Relaxed surfaces of LaScO3 (R3c)

Miller indices refer to the conventional cell with roughly a = 5.7 Å, c = 14.0 Å. A slab's termination, or an adsorbate's site, needn't be the most stable one. Unless it was free, the lattice is the bulk crystal's, which may come from another functional.

A (11-20) slab (8 La, 24 O and 8 Sc atoms), relaxed in r2SCAN with the first 16 atoms held:
40
Lattice="5.71 0 0 -0.1021 8.1105 0 0 0 26.7088" pbc="T T F"
O 2.773 2.031 11.399
Sc 2.883 0.02 11.914
La 0.088 2.109 11.914
Sc 2.832 4.075 11.914
La 0.037 6.164 11.914
O 2.722 6.086 12.429
O 1.143 0.322 13.066
O 4.466 3.653 13.128
O 3.998 0.322 13.643
O 1.611 3.653 13.581
O 5.577 6.086 14.28
Sc 0.028 0.02 14.795
La 2.943 2.109 14.795
Sc -0.023 4.075 14.795
La 2.892 6.164 14.795
O 5.628 2.031 15.309
O 1.923 4.115 8.111
O 3.756 0.217 8.194
O 5.403 6.098 8.687
La 2.904 6.112 8.915
La 2.796 2.134 9.072
Sc 0.151 4.16 9.08
Sc 5.447 8.102 9.113
O 0.205 2.045 9.314
O 3.975 4.246 10.149
O 1.576 7.652 10.208
O 1.053 4.334 10.847
O 4.563 7.94 10.887
O 1.708 7.94 15.822
O 3.908 4.334 15.862
O 4.431 7.652 16.501
O 1.12 4.246 16.56
O 3.059 2.045 17.394
La 5.651 2.134 17.637
Sc 3.006 4.16 17.629
Sc 2.592 8.102 17.595
La 0.049 6.112 17.793
O 2.548 6.098 18.022
O 0.901 0.217 18.514
O 4.778 4.115 18.598

A (01-12) slab (6 La, 18 O and 6 Sc atoms), relaxed in r2SCAN with the first 10 atoms held:
30
Lattice="5.7608 0 0 0 5.71 0 0 0 26.0969" pbc="T T F"
O 2.366 2.773 11.875
O 0.515 5.628 11.875
La 2.88 0.088 11.953
La 0 2.943 11.953
O 4.547 1.611 13.497
O 4.094 4.466 13.497
Sc 2.88 2.832 13.919
Sc 0 5.687 13.919
O 1.729 1.092 14.222
O 1.152 3.947 14.222
O 3.383 2.612 7.703
O 5.258 5.467 7.703
La 3.055 0.283 8.029
La 5.587 3.138 8.029
O 1.174 1.709 9.382
O 1.707 4.564 9.382
Sc 0.066 0.049 9.903
Sc 2.814 2.904 9.903
O 4.039 1.136 10
O 4.602 3.991 10
O 5.323 0.026 15.87
O 3.318 2.881 15.87
La 2.9 0.03 16.238
La 5.741 2.885 16.238
O 1.408 1.465 17.546
O 1.472 4.32 17.546
Sc 5.71 0.013 17.894
Sc 2.931 2.868 17.894
O 4.243 1.362 17.955
O 4.398 4.217 17.955

A (10-17) slab (12 La, 36 O and 12 Sc atoms), relaxed in r2SCAN with the first 24 atoms held:
60
Lattice="5.7608 0 0 -2.8804 12.5321 0 0 0 27.3197" pbc="T T F"
La 2.88 0.656 11.514
O 4.094 6.423 11.515
Sc 0 2.591 11.878
O -1.152 11.2 12.109
O 0.515 4.57 12.254
La 2.88 4.605 12.438
O 1.667 10.372 12.439
Sc 0 6.54 12.802
O 4.032 2.617 13.033
O -0.515 8.519 13.178
O 1.214 1.789 13.363
La 2.88 8.554 13.362
Sc 0 10.489 13.726
O 1.729 6.566 13.957
O 0.515 12.468 14.102
O -1.214 5.738 14.287
La 2.88 12.503 14.286
Sc 2.88 1.906 14.65
O -1.729 10.515 14.881
O 2.366 3.884 15.026
La 0 3.919 15.21
O 1.214 9.687 15.211
Sc 2.88 5.855 15.574
O 4.609 1.932 15.804
O 0.924 3.38 8.095
O 3.332 1.296 8.302
Sc -0.059 11.961 8.336
La -0.076 1.555 8.882
Sc 2.678 3.309 9.047
O -0.872 7.333 9.049
O -1.743 11.974 9.175
O 2.517 5.257 9.473
O 1.031 11.119 9.629
La 0.095 5.358 9.675
Sc 3.105 7.176 10.012
O 4.555 3.255 10.142
O 1.682 2.468 10.564
O 3.319 9.144 10.569
La -0.065 9.109 10.706
Sc 2.856 11.089 10.91
O 1.202 7.179 11.074
O 5.25 0.634 11.218
O 3.411 7.784 16.03
O 1.654 1.176 16.177
La 0.04 8.04 16.55
Sc 2.917 9.818 16.611
O 1.166 5.81 16.735
O 2.418 11.859 16.716
La 0.034 11.768 16.965
O 4.108 4.961 17.058
Sc -0.249 1.233 17.42
O -1.066 9.924 17.548
O 0.38 3.125 17.815
La 2.773 3.167 17.838
O 1.776 8.864 17.955
O 3.749 1.108 18.344
Sc 0.184 5.138 18.348
La 2.937 7.031 18.677
O -0.584 6.902 18.776
O 2.001 4.975 19.236

A (02-21) slab (10 La, 30 O and 10 Sc atoms), relaxed in r2SCAN with the first 20 atoms held:
50
Lattice="5.7608 0 0 -2.8804 9.4303 0 0 0 27.4283" pbc="T T F"
O -0.515 2.497 11.506
La 2.88 2.684 11.503
O -1.152 7.143 11.892
Sc 2.88 6.007 12.098
O 1.214 4.723 12.242
La 0 0.107 12.731
O 0.515 9.35 12.734
O 4.032 4.566 13.12
Sc 0 3.43 13.326
O 1.667 2.145 13.47
O 2.366 6.772 13.961
La 0 6.96 13.959
O 4.609 1.988 14.347
Sc 2.88 0.852 14.554
O -1.667 8.998 14.697
O 0.515 4.195 15.189
La 2.88 4.382 15.186
O 1.152 8.841 15.575
Sc 2.88 7.705 15.782
O -1.214 6.421 15.925
O 0.559 0.52 7.955
O 2.104 5.968 7.975
La 2.76 0.575 8.144
O 3.989 2.605 8.493
Sc 2.804 4.257 8.558
O -0.493 7.753 9.042
La 2.904 7.78 9.021
O 1.262 3.375 9.379
Sc -0.093 1.778 9.534
O 4.309 0.263 9.912
O 3.525 4.999 10.255
La 0.122 5.378 10.264
O 1.513 0.666 10.566
Sc 0.029 8.579 10.944
O 1.641 7.205 11.005
O 2.342 1.85 16.284
La -0.035 1.794 16.382
O 1.701 6.339 16.785
O 4.205 3.764 17.192
Sc 0.014 5.096 17.158
O -2.299 8.628 17.507
La 0.105 8.424 17.838
Sc 2.816 2.426 18.141
O 1.491 3.952 18.17
O 4.518 1.188 18.309
O -0.637 6.318 18.654
La 2.849 6.01 18.78
O 1.891 0.892 19.124
Sc 0.078 0.081 19.223
O 1.938 7.877 19.652

A (10-14) slab (32 La, 96 O and 32 Sc atoms), relaxed in r2SCAN with the first 64 atoms held:
160
Lattice="11.5216 0 0 0 16.2223 0 0 0 27.059" pbc="T T F"
O 5.246 1.888 11.816
O 11.007 1.888 11.816
O 0.515 5.944 11.816
O 6.276 5.944 11.816
O 5.246 9.999 11.816
O 11.007 9.999 11.816
O 0.515 14.055 11.816
O 6.276 14.055 11.816
Sc 0 3.932 11.901
Sc 5.761 3.932 11.901
Sc 0 7.987 11.901
Sc 5.761 7.987 11.901
Sc 0 12.043 11.901
Sc 5.761 12.043 11.901
Sc 0 16.098 11.901
Sc 5.761 16.098 11.901
La 2.88 1.964 11.987
La 8.641 1.964 11.987
La 2.88 6.02 11.987
La 8.641 6.02 11.987
La 2.88 10.075 11.987
La 8.641 10.075 11.987
La 2.88 14.131 11.987
La 8.641 14.131 11.987
O 1.729 0.164 13.019
O 7.489 0.164 13.019
O 4.032 4.22 13.019
O 9.793 4.22 13.019
O 1.729 8.275 13.019
O 7.489 8.275 13.019
O 4.032 12.331 13.019
O 9.793 12.331 13.019
O 1.214 3.489 13.53
O 6.975 3.489 13.53
O 4.547 7.544 13.53
O 10.308 7.544 13.53
O 1.214 11.6 13.53
O 6.975 11.6 13.53
O 4.547 15.655 13.53
O 10.308 15.655 13.53
O 3.395 1.852 14.671
O 9.156 1.852 14.671
O 2.366 5.908 14.671
O 8.126 5.908 14.671
O 3.395 9.963 14.671
O 9.156 9.963 14.671
O 2.366 14.019 14.671
O 8.126 14.019 14.671
La 0 1.928 14.842
La 5.761 1.928 14.842
Sc 2.88 3.896 14.756
Sc 8.641 3.896 14.756
La 0 5.984 14.842
La 5.761 5.984 14.842
Sc 2.88 7.951 14.756
Sc 8.641 7.951 14.756
La 0 10.039 14.842
La 5.761 10.039 14.842
Sc 2.88 12.007 14.756
Sc 8.641 12.007 14.756
La 0 14.095 14.842
La 5.761 14.095 14.842
Sc 2.88 16.062 14.756
Sc 8.641 16.062 14.756
O 6.654 3.816 8.068
O 0.9 3.889 8.088
O 4.856 7.878 8.131
O 10.613 7.907 8.095
O 0.927 11.926 8.146
O 4.838 16.052 8.076
O 8.121 14.073 8.626
O 9.133 1.789 8.713
O 8.908 10.137 8.8
O 3.207 1.961 9.024
Sc 8.433 3.88 8.985
O 8.302 5.962 9.003
Sc 8.828 7.963 9.03
Sc 2.762 11.971 9.037
O 2.646 14.079 8.985
Sc 3.055 16.144 9.022
La 5.602 2.079 9.127
Sc 2.676 3.959 9.061
La 0.067 6.045 9.131
O 2.473 5.995 9.089
La 5.883 5.994 9.12
Sc 3.037 7.929 9.078
O 3.221 10.002 9.069
La 11.421 9.979 9.066
Sc 8.609 16.08 9.097
La 11.478 2.188 9.206
La 5.582 9.848 9.219
Sc 8.652 12.096 9.154
La 5.701 14.322 9.19
La 0.334 13.967 9.267
O 1.066 0.067 9.831
O 4.777 12.221 9.78
O 6.975 0.152 10.095
O 10.312 4.148 10.063
O 4.572 4.222 10.062
O 1.152 8.275 10.06
O 6.955 8.254 10.089
O 10.327 12.357 10.11
O 9.876 15.649 10.501
O 7.48 11.789 10.642
O 7.443 3.494 10.652
O 1.657 3.558 10.708
O 4.051 7.732 10.744
O 9.785 7.732 10.723
O 4.07 15.765 10.695
O 1.789 11.894 10.753
O 6.813 8.09 15.702
O 10.485 12.17 15.689
O 6.859 0.117 15.762
O 1.193 0.177 15.784
O 4.614 4.191 15.774
O 10.396 4.161 15.798
O 1.115 8.176 15.784
O 4.622 12.266 15.764
O 9.942 7.35 16.305
O 7.358 11.463 16.27
O 9.972 15.837 16.251
O 1.669 3.606 16.383
O 7.39 3.597 16.411
O 4.072 7.568 16.416
O 1.702 11.526 16.391
O 4.058 15.692 16.376
O 0.544 13.943 17.244
O 5.192 1.843 17.301
O 6.09 14.075 17.402
La 2.791 1.767 17.537
O 11.378 1.867 17.517
Sc 5.515 3.869 17.534
La 8.551 5.807 17.531
O 0.407 5.874 17.548
O 6.113 5.868 17.512
Sc 0.157 7.99 17.545
Sc 6.039 7.951 17.537
O 5.395 9.886 17.454
O 11.044 9.928 17.458
Sc 11.38 12.013 17.461
Sc 5.868 16.107 17.475
Sc 11.32 3.904 17.565
La 2.779 5.904 17.583
La 3.045 9.972 17.599
La 2.866 13.995 17.565
Sc 5.707 12.051 17.714
Sc 0.08 15.943 17.719
La 8.98 1.519 17.964
La 8.502 10.386 18.076
O 7.801 8.039 18.402
O 3.741 4.007 18.463
O 9.577 3.956 18.509
O 1.943 8.084 18.461
O 3.775 12.069 18.475
O 2.033 16.063 18.485
O 9.861 12.321 18.608
O 7.332 0.109 18.729
La 8.408 14.123 18.661
O 10.04 15.889 18.94
O 7.188 11.988 19.022
